Relaxed surfaces of ThCoC2 (Amm2)

Miller indices refer to the conventional cell with roughly a = 3.8 Å, b = 4.5 Å, c = 6.1 Å. A slab's termination, or an adsorbate's site, needn't be the most stable one. Unless it was free, the lattice is the bulk crystal's, which may come from another functional.

A (111) slab with N added as an adsorbate (C12Co6NTh6), relaxed in RPBE with the first 10 atoms held:
25
Lattice="-2.7348 5.3073 0 -4.8992 -5.3073 0 0 0 22.1385" pbc="T T F"
C -4.663 0.986 7.019
C -0.846 0.986 7.019
C -7.597 0.039 7.426
C -3.78 0.039 7.426
Th -3.801 -2.753 7.538
Th -2.719 2.554 7.538
Co -5.746 -0.409 7.828
Co -1.929 -0.409 7.828
C -5.772 -1.787 9.211
C -1.955 -1.787 9.211
C -4.923 -2.534 10.056
Th -0.078 0.014 10.145
C -3.848 2.768 10.053
Th -3.862 0.018 10.174
Co -3.043 -2.923 10.454
Co -1.958 2.413 10.47
C -5.733 1.019 11.812
C -1.994 1.058 11.906
C -4.97 0.151 12.599
C -1.17 0.171 12.632
Co -6.937 -0.164 12.734
Th -4.914 -2.523 12.928
Co -3.088 -0.193 12.892
Th -3.99 2.762 12.906
N -3.085 -1.911 13.89
